Relaxed surfaces of SrLaN3 (Cmcm)

Miller indices refer to the conventional cell with roughly a = 5.2 Å, b = 6.2 Å, c = 10.9 Å. A slab's termination, or an adsorbate's site, needn't be the most stable one. Unless it was free, the lattice is the bulk crystal's, which may come from another functional.

A (100) slab (12 La, 36 N and 12 Sr atoms), relaxed in r2SCAN:
60
Lattice="6.2399 0 0 0 10.8006 0 0 0 28.4261" pbc="T T F"
N 5.62 0.049 7.603
N 0.62 5.45 7.603
N 5.62 5.351 7.603
N 0.62 10.751 7.603
Sr 3.12 0 7.762
Sr 3.12 5.4 7.762
La 0.405 2.7 8.077
La 5.835 8.101 8.077
N 2.658 2.7 8.279
N 3.582 8.101 8.279
Sr 0 0 10.323
N 3.746 0.001 10.328
N 6.02 2.7 10.3
Sr 0 5.4 10.323
N 2.494 5.401 10.328
N 3.746 5.399 10.328
N 0.219 8.101 10.3
N 2.494 10.799 10.328
La 3.466 2.7 10.422
La 2.774 8.101 10.422
Sr 3.12 0 12.929
N 5.615 0.03 12.905
N 0.625 5.43 12.905
Sr 3.12 5.4 12.929
N 5.615 5.37 12.905
N 0.625 10.771 12.905
La 0.395 2.7 12.976
La 5.845 8.1 12.976
N 2.738 2.7 13.052
N 3.502 8.101 13.052
La 3.515 2.7 15.45
N 5.858 2.7 15.374
N 0.382 8.1 15.374
La 2.725 8.1 15.45
Sr 0 0 15.497
N 2.495 0.03 15.521
Sr 0 5.4 15.497
N 2.495 5.371 15.521
N 3.745 5.43 15.521
N 3.745 10.771 15.521
La 0.346 2.701 18.004
La 5.894 8.1 18.004
N 0.626 0.001 18.098
Sr 3.12 0 18.103
N 2.9 2.7 18.127
N 0.626 5.399 18.098
Sr 3.12 5.4 18.103
N 5.614 5.402 18.098
N 3.339 8.1 18.127
N 5.614 10.799 18.098
N 5.778 2.7 20.147
N 0.462 8.1 20.147
La 3.524 2.701 20.349
La 2.715 8.1 20.349
Sr 0 0 20.664
Sr 0 5.4 20.665
N 2.5 0.049 20.823
N 2.5 5.351 20.823
N 3.74 5.45 20.823
N 3.74 10.751 20.823

A (201) slab (20 La, 60 N and 20 Sr atoms), relaxed in r2SCAN:
100
Lattice="6.2399 0 0 0 22.1984 0 0 0 28.0821" pbc="T T F"
La 5.764 7.471 8.129
N 3.754 21.303 8.102
N 2.53 21.392 8.13
N 0.643 10.027 8.307
Sr 0.011 21.532 8.328
N 3.646 7.616 8.414
N 5.641 10.148 8.352
Sr 3.135 10.115 8.498
La 3.472 1.436 9.379
N 2.513 4.03 9.422
La 0.387 12.505 9.438
N 5.818 1.411 9.501
N 3.748 4.147 9.454
N 5.62 15.077 9.547
Sr 0.005 3.939 9.568
N 2.647 12.49 9.648
N 0.618 15.224 9.575
Sr 3.12 15.11 9.716
N 0.221 6.738 10.19
La 2.762 6.688 10.253
La 5.858 17.614 10.525
Sr 3.118 20.132 10.55
N 0.628 20.312 10.586
N 5.608 20.313 10.599
N 3.588 17.567 10.717
N 2.503 9.338 10.976
Sr 0.005 9.385 10.981
N 3.749 9.385 11.002
N 2.898 0.915 11.526
La 0.402 0.824 11.607
N 6.021 11.978 11.616
La 3.449 11.949 11.743
N 0.626 3.542 12.064
Sr 3.117 3.61 12.114
N 5.612 3.552 12.084
Sr 0.003 14.545 12.26
N 2.5 14.585 12.281
N 3.752 14.591 12.285
N 0.259 17.214 12.697
La 5.844 6.13 12.802
La 2.763 17.194 12.835
N 3.509 6.11 12.911
N 2.449 19.918 13.247
Sr 6.199 19.846 13.258
N 3.697 19.851 13.257
N 0.601 8.718 13.467
Sr 3.098 8.686 13.469
N 5.589 8.783 13.489
La 3.513 0.276 13.893
N 5.816 0.261 13.899
La 0.393 11.365 14.189
N 2.696 11.38 14.183
N 2.469 2.858 14.593
N 3.721 2.923 14.616
Sr 6.218 2.955 14.613
N 5.569 13.921 14.835
N 0.577 13.989 14.825
Sr 3.079 13.994 14.824
N 0.389 5.531 15.171
La 5.883 16.645 15.247
La 2.724 5.511 15.28
N 3.379 16.626 15.385
N 0.632 19.249 15.797
Sr 3.123 19.294 15.822
N 5.62 19.255 15.801
Sr 6.237 8.031 15.968
N 2.492 8.089 15.999
N 3.746 8.099 16.018
La 0.329 21.891 16.339
La 3.522 10.817 16.475
N 2.901 21.861 16.466
N 6.018 10.726 16.556
N 0.629 2.256 17.08
Sr 3.125 2.256 17.101
N 5.623 2.303 17.106
N 0.468 16.273 17.365
N 2.488 13.526 17.483
N 3.748 13.527 17.496
Sr 6.238 13.707 17.532
La 2.738 16.226 17.558
La 5.881 4.953 17.829
N 3.34 4.903 17.892
Sr 0 18.73 18.366
N 5.767 21.349 18.434
Sr 3.125 7.702 18.514
N 3.738 18.616 18.507
N 2.5 18.762 18.535
N 0.629 7.494 18.628
N 2.699 10.23 18.581
La 3.507 21.334 18.644
N 5.633 7.611 18.66
La 0.352 10.205 18.703
Sr 0.015 1.526 19.584
N 2.521 1.492 19.73
N 0.526 4.025 19.668
N 3.763 1.613 19.775
Sr 3.131 12.307 19.754
La 2.644 4.17 19.953
N 5.65 12.448 19.952
N 0.634 12.536 19.981
